Relaxed structures from a DFT study of these cases:
- an O vacancy with added Cl near the interface of amorphous Al2O3 on bixbyite In2O3(001)
- an O vacancy near the interface of amorphous Al2O3 on bixbyite In2O3(001)

They can include metastable forms and reference structures, such as a clean host or a free molecule. Learned potentials proposed many of the starting structures, and made any amorphous part.

A periodic cell (Al44In48O137, charge +2), relaxed in r2SCAN:
229
Lattice="10.1571 0 0 0 10.1571 0 0 0 26.5713" pbc="T T T"
O 6.51 4.041 0.143
O 2.013 4.529 0.299
O 3.909 9.488 0.349
In 2.705 7.8 0.954
In 7.911 2.716 1.123
In 0.119 4.971 1.109
In 7.634 7.78 1.149
In 0.244 9.869 1.073
In 5.318 0.595 1.25
In 2.735 2.788 1.256
In 5.388 5.451 1.28
O 9.339 1.27 2.102
O 1.22 6.462 2.144
O 6.331 9.117 2.132
O 4.221 4.055 2.24
O 4.027 6.813 2.331
O 1.737 9.192 2.416
O 8.752 4.161 2.49
O 6.817 6.374 2.536
O 9.092 8.692 2.473
O 3.681 1.347 2.554
O 6.52 1.766 2.633
O 1.383 3.651 2.687
In 7.835 0.147 3.323
In 2.668 5.27 3.313
In 0.482 7.782 3.647
In 9.977 2.704 3.689
In 5.517 7.795 3.663
In 4.924 2.693 3.768
In 2.657 0.179 3.995
In 7.789 5.25 4.065
O 1.336 1.723 4.84
O 6.431 3.713 4.837
O 9.097 6.841 4.809
O 3.993 8.745 4.763
O 8.729 1.299 4.876
O 3.645 4.162 4.912
O 1.721 6.373 4.886
O 6.779 9.227 4.858
O 6.299 6.468 5.24
O 1.232 9.135 5.213
O 4.08 1.365 5.288
O 9.192 4.055 5.272
In 0.127 0.516 6.215
In 2.659 2.735 6.216
In 7.751 2.722 6.223
In 5.193 4.934 6.231
In 0.136 5.619 6.216
In 2.646 7.803 6.209
In 7.731 7.81 6.198
In 5.205 9.988 6.198
O 6.299 1.391 7.189
O 1.232 4.077 7.217
O 4.067 6.465 7.207
O 9.149 9.152 7.184
O 3.604 9.239 7.546
O 1.673 1.323 7.59
O 9.072 1.753 7.646
O 6.755 4.146 7.571
O 8.693 6.387 7.556
O 6.38 8.775 7.632
O 3.98 3.694 7.679
O 1.306 6.847 7.661
In 7.709 0.203 8.388
In 2.641 5.265 8.421
In 0.439 2.739 8.743
In 4.817 7.826 8.728
In 9.897 7.812 8.742
In 5.52 2.731 8.756
In 2.621 0.201 9.086
In 7.707 5.283 9.076
O 9.043 3.69 9.871
O 6.345 6.854 9.852
O 1.256 8.811 9.874
O 8.653 9.258 9.941
O 6.737 1.32 9.957
O 3.945 1.79 9.951
O 1.659 4.16 10.005
O 3.587 6.388 9.975
O 6.278 4.103 10.322
O 9.109 6.482 10.336
O 4.027 9.184 10.309
O 1.163 1.405 10.368
In 2.611 7.848 11.236
In 7.635 7.84 11.244
In 5.137 0.573 11.284
In 2.577 2.717 11.334
In 7.697 2.767 11.288
In 0.046 4.904 11.271
In 5.188 5.638 11.275
In 0.027 10.044 11.278
O 1.181 6.434 12.248
O 6.194 9.185 12.24
O 4.082 4.069 12.321
O 9.08 1.409 12.429
O 8.658 4.203 12.639
O 8.974 8.801 12.632
O 1.574 9.175 12.632
O 6.31 1.891 12.655
O 6.715 6.431 12.654
O 3.946 6.902 12.668
O 3.479 1.324 12.824
O 1.296 3.7 12.803
In 7.579 0.172 13.419
In 2.674 5.331 13.35
In 0.262 7.711 13.638
In 4.708 2.704 13.846
In 9.905 2.768 13.918
In 5.422 7.762 13.896
In 2.447 0.058 14.221
In 7.681 5.317 14.201
O 6.909 8.899 14.871
O 4.113 9.109 14.927
O 0.894 1.328 15.033
O 1.92 6.517 15.05
O 8.898 6.907 14.96
O 3.506 4.329 15.107
O 5.702 1.452 15.173
O 5.831 5.841 15.201
O 8.524 0.798 15.35
O 8.794 3.881 15.303
O 0.893 8.929 15.353
Al 7.942 8.042 15.953
Al 10.039 0.135 16.097
Al 4.675 0.187 16.054
O 3.217 1.141 16.167
Al 7.072 1.216 16.224
O 1.105 3.65 16.153
Al 2.084 5.096 16.179
Al 4.75 4.966 16.28
Al 1.161 7.508 16.396
Al 1.776 2.038 16.658
Al 9.662 4.508 16.748
O 0.545 5.95 17.004
O 9.162 8.858 16.997
O 6.022 0.055 17.215
O 5.161 3.599 17.221
O 6.971 7.527 17.304
O 7.976 4.981 17.44
O 3.333 5.661 17.367
O 0.637 0.913 17.553
O 7.459 1.993 17.704
O 1.344 8.245 18.038
O 2.408 2.815 18.284
O 9.712 3.582 18.32
O 4.229 8.521 18.302
Al 7.923 3.492 18.431
Al 7.571 6.313 18.422
Al 4.2 3.048 18.536
Al 5.889 8.228 18.557
Al 9.775 8.302 18.582
Al 6.546 0.84 18.812
Al 3.031 5.71 19.144
Al 2.744 8.643 19.122
Al 0.821 0.672 19.335
Al 1.019 3.48 19.275
O 4.955 1.627 19.361
O 6.136 6.577 19.385
O 8.896 7.003 19.44
O 6.822 9.375 19.537
O 2.468 0.132 19.743
O 6.875 3.909 19.74
O 4.129 4.405 19.723
O 9.731 9.601 19.736
O 1.571 4.999 19.903
O 7.712 1.399 20.15
O 2.623 7.178 20.128
O 0.428 2.124 20.262
Al 6.03 5.357 20.708
Al 4.025 0.927 20.817
Al 8.191 9.87 20.774
Al 6.599 2.57 21.02
Al 8.645 6.82 21.301
O 4.559 6.104 21.503
Al 1.754 6.154 21.54
Al 9.37 2.242 21.639
O 3.228 2.42 21.565
Al 3.909 4.189 21.552
O 7.449 5.664 21.73
O 5.637 1.2 21.768
O 7.882 8.379 21.813
O 3.849 9.462 21.776
O 5.606 3.883 21.856
O 0.001 6.168 21.96
O 9.204 0.525 22.092
O 7.885 2.962 22.15
Al 4.094 7.652 22.21
O 2.462 4.665 22.416
O 0.221 3.402 22.516
Al 1.892 2.838 22.787
O 2.438 7.362 22.757
O 1.556 0.962 22.938
Al 7.061 4.212 23.164
Al 3.01 10.135 23.194
Al 0.082 0.073 23.446
Al 10.06 4.98 23.385
Al 6.98 8.316 23.41
Al 5.792 1.183 23.523
O 5.266 7.777 23.563
O 0.17 8.558 23.95
O 6.969 10.037 24.016
O 4.162 0.923 24.13
O 6.255 2.727 24.2
O 8.546 4.705 24.188
O 6.226 5.407 24.176
O 0.972 5.883 24.521
O 8.022 7.397 24.454
Al 1.816 7.688 24.496
O 1.746 3.203 24.567
O 2.554 9.334 24.638
O 9.569 1.082 24.799
Al 4.91 6.366 24.888
O 4.167 4.581 25.22
Al 2.399 4.912 25.219
Al 7.572 5.821 25.285
Al 7.996 0.392 25.4
O 3.193 6.798 25.422
Al 9.514 7.806 25.424
Al 0.543 2.305 25.564
Al 5.318 3.275 25.591
Al 3.27 0.479 25.746
O 6.081 6.74 26.3
O 0.941 8.091 26.324
O 8.673 9.179 26.321
O 4.264 2.025 26.438
O 1.649 1.2 26.512
O 6.993 1.195 26.534
O 9.648 3.253 26.562
O 8.856 6.367 26.561

A periodic cell (Al44In48O137, charge +1, net moment 1 μB), relaxed in r2SCAN:
229
Lattice="10.1571 0 0 0 10.1571 0 0 0 26.5713" pbc="T T T"
O 6.503 4.029 0.138
O 1.98 4.523 0.269
O 3.892 9.478 0.331
In 2.686 7.787 0.947
In 7.89 2.7 1.122
In 0.101 4.961 1.095
In 7.615 7.769 1.141
In 0.224 9.854 1.067
In 5.296 0.583 1.245
In 2.718 2.792 1.236
In 5.361 5.442 1.258
O 9.319 1.256 2.097
O 1.201 6.455 2.135
O 6.314 9.108 2.125
O 4.203 4.047 2.229
O 4.01 6.803 2.322
O 1.722 9.182 2.407
O 3.661 1.345 2.54
O 8.737 4.152 2.484
O 6.796 6.359 2.523
O 9.077 8.679 2.463
O 6.501 1.755 2.624
O 1.365 3.646 2.672
In 7.821 0.137 3.325
In 2.65 5.262 3.313
In 0.469 7.773 3.648
In 9.963 2.697 3.687
In 5.504 7.782 3.661
In 4.907 2.689 3.765
In 2.644 0.174 3.99
In 7.773 5.243 4.061
O 1.325 1.721 4.832
O 6.418 3.705 4.834
O 9.083 6.833 4.805
O 3.979 8.738 4.753
O 6.767 9.213 4.849
O 8.719 1.295 4.872
O 3.633 4.155 4.905
O 1.707 6.369 4.881
O 6.289 6.458 5.234
O 1.221 9.131 5.204
O 4.066 1.357 5.275
O 9.18 4.052 5.266
In 0.122 0.514 6.222
In 2.648 2.729 6.221
In 7.742 2.721 6.232
In 5.183 4.927 6.239
In 0.122 5.612 6.225
In 2.634 7.8 6.214
In 7.723 7.801 6.205
In 5.194 9.985 6.197
O 6.292 1.389 7.172
O 1.222 4.071 7.215
O 4.053 6.46 7.202
O 9.144 9.144 7.177
O 3.597 9.238 7.539
O 1.67 1.316 7.582
O 9.071 1.756 7.648
O 6.748 4.147 7.58
O 8.681 6.379 7.566
O 6.37 8.769 7.619
O 3.973 3.692 7.674
O 1.292 6.84 7.654
In 7.704 0.196 8.384
In 2.626 5.26 8.436
In 4.812 7.822 8.73
In 0.44 2.737 8.764
In 5.511 2.73 8.771
In 9.888 7.798 8.763
In 2.627 0.207 9.097
In 7.694 5.284 9.109
O 6.732 1.313 9.925
O 3.946 1.789 9.95
O 9.039 3.693 9.896
O 6.337 6.859 9.857
O 1.26 8.803 9.861
O 8.651 9.241 9.928
O 1.639 4.16 10.009
O 3.579 6.4 9.966
O 4.042 9.179 10.304
O 1.185 1.399 10.355
O 6.276 4.097 10.351
O 9.098 6.464 10.365
In 2.614 7.85 11.246
In 5.155 0.558 11.29
In 7.717 2.734 11.284
In 0.03 4.876 11.334
In 5.153 5.647 11.291
In 7.63 7.859 11.268
In 0.026 10.042 11.278
In 2.567 2.723 11.366
O 1.176 6.436 12.241
O 9.095 1.406 12.335
O 3.998 4.123 12.285
O 6.224 9.196 12.282
O 6.367 1.816 12.62
O 6.678 6.447 12.632
O 8.981 8.801 12.642
O 1.613 9.213 12.601
O 3.91 6.927 12.715
O 3.587 1.381 12.807
O 1.226 3.676 12.832
O 8.658 4.156 12.765
In 2.61 5.334 13.405
In 7.6 0.221 13.558
In 0.278 7.731 13.625
In 4.889 2.791 13.777
In 5.426 7.838 13.892
In 9.817 2.652 13.982
In 2.55 0.105 14.174
In 7.536 5.298 14.173
O 8.866 6.816 14.941
O 6.938 8.921 14.94
O 4.231 9.286 14.896
O 1.146 1.45 15.013
O 8.8 0.95 15.131
O 1.735 6.589 15.1
O 3.352 4.486 15.198
O 5.975 1.576 15.285
O 5.769 6.062 15.253
O 0.942 9.039 15.257
O 8.375 3.692 15.512
Al 7.966 7.996 15.949
Al 4.885 0.331 16.033
Al 10.153 0.25 15.989
O 3.44 1.339 16.215
Al 6.886 2.788 16.191
O 0.974 3.744 16.172
Al 4.656 5.135 16.225
Al 1.992 5.228 16.297
Al 0.887 7.628 16.377
Al 1.901 2.142 16.595
Al 9.613 4.504 16.884
O 9.347 8.672 16.92
O 5.383 3.684 16.99
O 0.435 6.02 17.12
O 3.362 5.664 17.448
O 7.06 7.511 17.352
O 0.71 1.002 17.486
O 5.631 9.911 17.523
O 7.995 4.836 17.641
O 7.43 2.035 17.669
O 1.404 8.344 17.965
O 2.536 2.92 18.218
Al 4.337 3.149 18.389
O 9.866 3.644 18.501
Al 7.646 6.29 18.468
Al 5.902 8.294 18.524
Al 9.875 8.242 18.614
Al 6.55 0.816 18.685
Al 8.125 3.292 18.736
O 4.186 7.877 18.779
Al 0.876 0.704 19.246
Al 2.664 8.617 19.181
O 5.048 1.753 19.334
Al 3.494 6.109 19.316
Al 1.249 3.506 19.37
O 6.28 6.611 19.456
O 8.976 6.983 19.488
O 2.566 0.177 19.623
O 4.419 4.475 19.572
O 6.899 9.43 19.556
O 9.785 9.63 19.672
O 6.949 3.918 19.816
O 7.825 1.525 20.055
O 2.041 4.839 20.188
O 2.187 7.26 20.186
O 0.53 2.105 20.269
Al 6.004 5.314 20.642
Al 4.014 0.964 20.726
Al 8.252 9.881 20.72
Al 6.539 2.587 20.993
O 4.342 6.241 21.14
Al 3.745 4.177 21.342
Al 8.623 6.788 21.311
O 3.161 2.421 21.448
Al 9.356 2.257 21.596
Al 1.754 6.133 21.587
O 5.623 1.197 21.721
O 3.801 9.488 21.733
O 5.482 3.939 21.826
O 7.368 5.683 21.779
O 7.93 8.386 21.796
O 10.136 6.101 21.966
O 9.197 0.54 22.061
O 7.839 2.949 22.146
Al 4.048 7.698 22.155
O 0.221 3.404 22.492
O 2.569 4.642 22.62
Al 1.899 2.851 22.804
O 2.45 7.342 22.8
O 1.541 0.974 22.933
Al 7.008 4.229 23.132
Al 2.988 10.149 23.167
Al 0.063 0.078 23.425
Al 10.027 4.958 23.398
Al 6.98 8.297 23.354
Al 5.776 1.184 23.486
O 5.266 7.72 23.454
O 0.156 8.563 23.936
O 6.937 10.02 23.986
O 4.144 0.933 24.094
O 6.217 2.726 24.174
O 8.505 4.687 24.182
O 6.182 5.388 24.188
O 8 7.383 24.431
O 0.929 5.881 24.532
Al 1.805 7.693 24.504
O 1.703 3.167 24.586
O 2.547 9.342 24.617
O 9.536 1.067 24.784
Al 4.876 6.349 24.891
Al 2.377 4.882 25.17
O 4.154 4.585 25.302
Al 7.544 5.81 25.275
Al 7.963 0.37 25.381
O 3.179 6.807 25.42
Al 9.495 7.79 25.401
Al 0.508 2.276 25.572
Al 5.308 3.267 25.585
Al 3.254 0.476 25.731
O 6.06 6.745 26.288
O 0.923 8.089 26.307
O 8.649 9.162 26.304
O 4.244 2.01 26.42
O 1.623 1.177 26.51
O 6.967 1.182 26.516
O 8.833 6.359 26.547
O 9.618 3.234 26.561

A periodic cell (Al44In48O137), relaxed in r2SCAN:
229
Lattice="10.1571 0 0 0 10.1571 0 0 0 26.5713" pbc="T T T"
O 9.601 3.174 0.009
O 6.585 4.004 0.146
O 1.976 4.535 0.19
O 3.878 9.398 0.326
In 2.648 7.716 0.924
In 0.111 4.93 1.037
In 7.6 7.706 1.144
In 0.214 9.793 1.081
In 7.893 2.662 1.161
In 2.725 2.801 1.178
In 5.304 5.387 1.174
In 5.267 0.526 1.263
O 9.317 1.208 2.111
O 1.185 6.41 2.132
O 6.308 9.064 2.128
O 4.204 4.005 2.227
O 3.989 6.758 2.291
O 1.719 9.125 2.414
O 3.646 1.319 2.529
O 8.764 4.127 2.488
O 6.755 6.294 2.499
O 9.065 8.626 2.469
O 6.494 1.706 2.639
O 1.378 3.611 2.636
In 7.822 0.097 3.33
In 2.648 5.225 3.3
In 0.475 7.736 3.649
In 5.495 7.728 3.642
In 9.982 2.674 3.677
In 4.905 2.66 3.756
In 2.646 0.146 3.976
In 7.775 5.213 4.041
O 3.989 8.709 4.737
O 1.339 1.703 4.828
O 6.426 3.674 4.825
O 9.088 6.801 4.799
O 6.772 9.174 4.844
O 8.733 1.266 4.869
O 3.641 4.133 4.9
O 1.719 6.343 4.875
O 6.301 6.43 5.225
O 1.232 9.109 5.204
O 4.073 1.328 5.269
O 9.195 4.028 5.26
In 0.139 0.5 6.22
In 2.669 2.71 6.22
In 7.761 2.697 6.223
In 5.2 4.9 6.231
In 0.135 5.588 6.221
In 2.652 7.78 6.206
In 7.735 7.774 6.2
In 5.214 9.963 6.185
O 6.314 1.368 7.16
O 1.25 4.058 7.206
O 4.076 6.444 7.189
O 9.161 9.125 7.168
O 3.618 9.222 7.527
O 1.694 1.301 7.579
O 9.102 1.742 7.644
O 6.776 4.131 7.567
O 8.706 6.365 7.557
O 1.312 6.829 7.646
O 6.393 8.753 7.612
O 4.001 3.674 7.671
In 7.731 0.178 8.382
In 2.656 5.255 8.434
In 4.838 7.813 8.726
In 0.476 2.731 8.765
In 5.552 2.72 8.772
In 9.921 7.797 8.758
In 2.667 0.208 9.094
In 7.729 5.264 9.099
O 6.376 6.843 9.836
O 6.779 1.311 9.908
O 3.989 1.781 9.946
O 9.086 3.692 9.883
O 1.3 8.803 9.864
O 8.693 9.236 9.929
O 1.672 4.163 9.995
O 3.609 6.418 9.95
O 6.322 4.088 10.346
O 9.141 6.459 10.336
O 4.072 9.187 10.291
O 1.239 1.411 10.36
In 5.181 0.551 11.303
In 7.785 2.725 11.274
In 0.084 4.911 11.331
In 5.19 5.661 11.279
In 7.676 7.814 11.27
In 2.661 7.867 11.264
In 0.089 10.043 11.271
In 2.644 2.744 11.37
O 4.014 4.169 12.23
O 1.226 6.476 12.249
O 6.255 9.146 12.219
O 9.185 1.398 12.383
O 6.444 1.75 12.57
O 6.729 6.425 12.647
O 9.049 8.779 12.614
O 1.683 9.272 12.629
O 8.722 4.157 12.728
O 3.965 6.954 12.707
O 1.317 3.729 12.806
O 3.662 1.454 12.863
In 7.658 0.163 13.435
In 2.683 5.368 13.442
In 0.384 7.803 13.65
In 5.059 2.889 13.772
In 9.969 2.761 13.929
In 5.463 7.819 13.932
In 7.089 4.86 14.054
In 2.568 0.181 14.249
O 7.026 8.906 14.825
O 4.297 9.35 14.881
O 1.066 1.466 15.058
O 1.818 6.591 15.099
O 8.714 0.943 15.217
O 6.071 1.576 15.244
O 3.462 4.535 15.21
O 5.81 6.143 15.331
O 9.301 7.152 15.328
O 0.955 9.08 15.352
O 8.685 3.572 15.536
Al 7.602 2.132 15.921
Al 4.901 0.458 15.98
Al 8.022 8.177 15.987
Al 10.139 0.258 16.097
O 3.397 1.357 16.177
O 1.138 3.77 16.216
Al 4.762 5.112 16.302
Al 0.757 7.506 16.297
Al 2.141 5.275 16.355
Al 1.903 2.18 16.673
Al 9.741 4.51 16.887
O 9.078 9.156 17.055
O 5.253 3.709 17.188
O 0.598 5.954 17.198
O 7.017 7.626 17.305
O 5.697 10.082 17.443
O 8.058 4.947 17.531
O 3.499 5.795 17.468
O 0.706 1.071 17.553
O 7.546 2.032 17.664
O 1.166 8.366 17.93
Al 5.861 8.518 18.336
O 2.484 2.933 18.359
Al 7.487 6.325 18.357
Al 4.281 3.198 18.514
Al 8.057 3.465 18.584
O 9.846 3.706 18.556
Al 9.65 8.433 18.581
Al 6.572 0.899 18.711
O 4.184 8.124 18.662
Al 2.544 8.604 19.023
Al 3.969 6.32 19.223
O 5.96 6.381 19.168
Al 0.828 0.734 19.313
O 5.017 1.75 19.395
O 8.764 7.093 19.418
Al 1.198 3.533 19.505
O 6.847 9.42 19.518
O 2.487 0.121 19.637
O 4.261 4.492 19.738
O 6.889 3.884 19.764
O 9.735 9.674 19.788
O 2.296 7.131 19.952
O 7.707 1.452 20.106
O 0.457 2.114 20.34
Al 5.934 5.248 20.622
Al 3.994 0.927 20.748
O 1.891 4.656 20.68
Al 8.153 9.932 20.765
Al 6.521 2.556 20.986
O 4.478 6.387 21.136
Al 8.516 6.857 21.245
Al 1.607 6.3 21.345
O 3.127 2.334 21.518
Al 3.658 4.119 21.492
Al 9.381 2.282 21.692
O 7.299 5.724 21.673
O 5.608 1.171 21.768
O 5.476 3.91 21.839
O 7.831 8.425 21.811
O 3.772 9.477 21.759
O 10.042 6.182 21.878
O 9.117 0.568 22.133
O 7.845 3.002 22.109
Al 4.043 7.711 22.183
O 0.269 3.405 22.611
O 2.381 7.282 22.661
O 1.482 0.918 22.965
Al 1.941 2.773 22.951
Al 6.948 4.212 23.112
O 2.901 4.38 23.099
Al 2.949 10.135 23.172
Al 9.979 5 23.333
Al 0.007 0.037 23.444
Al 6.926 8.3 23.385
Al 5.729 1.163 23.518
O 5.219 7.74 23.521
O 0.129 8.515 23.924
O 6.886 10.004 24.038
O 4.093 0.907 24.125
O 8.46 4.708 24.122
O 6.199 2.706 24.188
O 6.138 5.382 24.159
O 7.972 7.372 24.424
Al 1.773 7.601 24.426
O 0.923 5.835 24.45
O 2.541 9.25 24.586
O 1.729 2.981 24.722
O 9.5 0.997 24.832
Al 4.875 6.353 24.901
Al 2.462 4.767 25.025
Al 7.518 5.788 25.255
O 3.16 6.732 25.291
Al 7.924 0.326 25.42
Al 9.473 7.756 25.398
Al 0.477 2.174 25.631
O 4.253 4.587 25.594
Al 3.22 0.396 25.738
Al 5.361 3.203 25.656
O 6.074 6.741 26.277
O 0.905 8.029 26.295
O 8.623 9.114 26.324
O 4.248 1.942 26.439
O 6.935 1.162 26.542
O 8.825 6.317 26.521
O 1.598 1.064 26.561

A periodic cell (Al44In48O137, charge +2), relaxed in HSE06:
229
Lattice="10.1571 0 0 0 10.1571 0 0 0 26.5713" pbc="T T T"
O 9.604 3.233 0.008
O 6.454 3.993 0.193
O 1.964 4.499 0.292
O 3.876 9.489 0.366
In 2.683 7.794 0.963
In 7.88 2.694 1.134
In 0.092 4.952 1.11
In 0.218 9.854 1.091
In 7.619 7.766 1.159
In 5.295 0.58 1.258
In 2.72 2.786 1.261
In 5.364 5.439 1.284
O 9.314 1.252 2.124
O 6.316 9.102 2.144
O 1.191 6.439 2.16
O 4.193 4.055 2.261
O 4.005 6.803 2.336
O 1.711 9.179 2.433
O 8.737 4.141 2.503
O 6.795 6.359 2.543
O 9.072 8.679 2.491
O 3.663 1.345 2.57
O 6.494 1.74 2.647
O 1.371 3.634 2.701
In 7.818 0.137 3.337
In 2.644 5.256 3.322
In 9.967 2.688 3.696
In 0.47 7.769 3.657
In 5.506 7.782 3.669
In 4.907 2.688 3.776
In 2.648 0.17 4.004
In 7.779 5.239 4.071
O 9.091 6.825 4.828
O 3.991 8.739 4.775
O 8.726 1.289 4.893
O 1.328 1.713 4.86
O 6.42 3.701 4.855
O 3.637 4.153 4.931
O 1.713 6.367 4.898
O 6.771 9.212 4.871
O 1.231 9.126 5.225
O 4.076 1.355 5.3
O 9.183 4.049 5.282
O 6.298 6.457 5.25
In 0.127 0.51 6.227
In 2.657 2.725 6.229
In 7.751 2.715 6.233
In 5.191 4.924 6.239
In 0.134 5.605 6.225
In 2.645 7.795 6.214
In 7.729 7.801 6.208
In 5.205 9.983 6.205
O 6.307 1.383 7.207
O 1.23 4.068 7.239
O 4.067 6.457 7.222
O 9.148 9.149 7.197
O 1.673 1.316 7.61
O 6.76 4.14 7.596
O 8.697 6.384 7.58
O 6.385 8.774 7.641
O 3.612 9.225 7.558
O 9.075 1.756 7.668
O 3.987 3.689 7.691
O 1.308 6.833 7.666
In 7.714 0.2 8.398
In 2.646 5.26 8.426
In 4.829 7.818 8.732
In 9.907 7.807 8.745
In 0.444 2.73 8.767
In 5.533 2.73 8.766
In 2.637 0.197 9.095
In 7.715 5.277 9.1
O 9.054 3.682 9.945
O 6.35 6.846 9.867
O 1.27 8.803 9.875
O 8.671 9.253 9.945
O 6.748 1.326 9.973
O 3.965 1.787 9.959
O 1.667 4.155 10.012
O 3.601 6.379 9.987
O 4.047 9.185 10.316
O 1.188 1.404 10.387
O 6.295 4.101 10.356
O 9.12 6.468 10.356
In 2.636 7.845 11.234
In 7.649 7.844 11.241
In 5.156 0.58 11.299
In 2.613 2.731 11.335
In 7.69 2.755 11.326
In 0.069 4.902 11.291
In 5.184 5.629 11.294
In 0.047 10.038 11.275
O 6.234 9.2 12.243
O 1.211 6.422 12.256
O 9.082 1.401 12.429
O 4.092 4.071 12.38
O 6.721 6.435 12.64
O 9.002 8.791 12.632
O 1.612 9.178 12.613
O 6.312 1.888 12.701
O 3.952 6.91 12.697
O 3.519 1.337 12.808
O 1.304 3.703 12.794
O 8.7 4.189 12.774
In 2.681 5.339 13.403
In 7.601 0.16 13.465
In 0.298 7.712 13.613
In 4.681 2.675 13.936
In 9.961 2.728 13.897
In 5.45 7.794 13.877
In 2.521 0.051 14.197
In 7.639 5.323 14.194
O 6.97 8.862 14.864
O 4.257 9.256 14.869
O 0.988 1.354 14.998
O 8.926 6.82 14.96
O 3.482 4.359 15.134
O 1.85 6.527 15.088
O 5.839 5.842 15.184
O 8.626 0.82 15.32
O 5.967 1.589 15.27
O 0.935 8.959 15.276
O 8.554 3.536 15.447
Al 7.536 2.073 15.936
Al 7.983 8.003 15.947
Al 4.873 0.325 16.011
O 3.376 1.326 15.972
Al 10.117 0.143 16.058
O 1.049 3.701 16.096
Al 4.734 5.01 16.29
Al 2.077 5.16 16.28
Al 0.995 7.542 16.385
Al 1.863 2.094 16.583
Al 9.673 4.47 16.829
O 9.309 8.719 16.933
O 5.249 3.608 17.122
O 0.508 5.952 17.064
O 7.014 7.508 17.293
O 3.388 5.657 17.407
O 0.721 0.947 17.483
O 8.031 4.9 17.506
O 5.601 9.93 17.499
O 7.48 1.956 17.663
O 1.381 8.305 17.969
O 2.486 2.856 18.203
O 9.818 3.593 18.406
Al 7.631 6.301 18.415
Al 4.285 3.123 18.462
Al 5.863 8.269 18.502
Al 8.026 3.39 18.56
Al 9.849 8.266 18.612
Al 6.519 0.799 18.726
O 4.148 7.872 18.752
Al 2.643 8.612 19.202
Al 0.856 0.71 19.273
Al 1.188 3.511 19.332
Al 3.451 6.088 19.331
O 5.004 1.71 19.369
O 6.239 6.557 19.375
O 8.947 6.988 19.45
O 6.869 9.368 19.522
O 2.53 0.164 19.637
O 4.346 4.451 19.633
O 9.762 9.638 19.672
O 6.93 3.893 19.767
O 7.716 1.427 20.098
O 1.941 4.884 20.094
O 2.188 7.272 20.211
O 0.477 2.129 20.251
Al 5.987 5.306 20.619
Al 8.209 9.874 20.725
Al 4.003 0.952 20.774
Al 6.536 2.564 20.988
O 4.348 6.255 21.134
Al 8.607 6.79 21.299
Al 3.766 4.147 21.382
O 3.143 2.413 21.472
Al 9.343 2.255 21.61
Al 1.734 6.124 21.575
O 7.353 5.682 21.737
O 5.588 1.208 21.761
O 5.497 3.936 21.823
O 7.904 8.382 21.796
O 3.777 9.488 21.756
O 10.117 6.107 21.962
O 9.197 0.535 22.06
O 7.83 2.957 22.131
Al 4.031 7.691 22.168
O 0.202 3.402 22.502
O 2.53 4.64 22.557
Al 1.873 2.85 22.809
O 2.441 7.323 22.812
O 1.531 0.974 22.955
Al 7.001 4.231 23.13
Al 2.979 10.15 23.198
Al 0.051 0.081 23.438
Al 10.026 4.965 23.398
Al 6.961 8.309 23.364
Al 5.761 1.191 23.515
O 5.254 7.72 23.464
O 0.157 8.569 23.96
O 6.927 10.028 24.003
O 4.132 0.932 24.128
O 6.207 2.735 24.191
O 8.496 4.713 24.17
O 6.181 5.395 24.191
O 7.994 7.415 24.444
O 0.933 5.876 24.537
Al 1.802 7.686 24.514
O 1.687 3.182 24.588
O 2.546 9.334 24.641
O 9.526 1.07 24.798
Al 4.867 6.34 24.906
Al 2.361 4.884 25.206
O 4.137 4.582 25.285
Al 7.545 5.846 25.258
Al 7.958 0.369 25.397
Al 9.493 7.81 25.422
O 3.17 6.801 25.452
Al 0.501 2.283 25.585
Al 5.289 3.266 25.602
Al 3.24 0.475 25.756
O 6.057 6.724 26.303
O 0.918 8.094 26.338
O 8.648 9.171 26.334
O 4.23 2.008 26.447
O 1.611 1.185 26.531
O 6.965 1.172 26.541
O 8.825 6.369 26.552
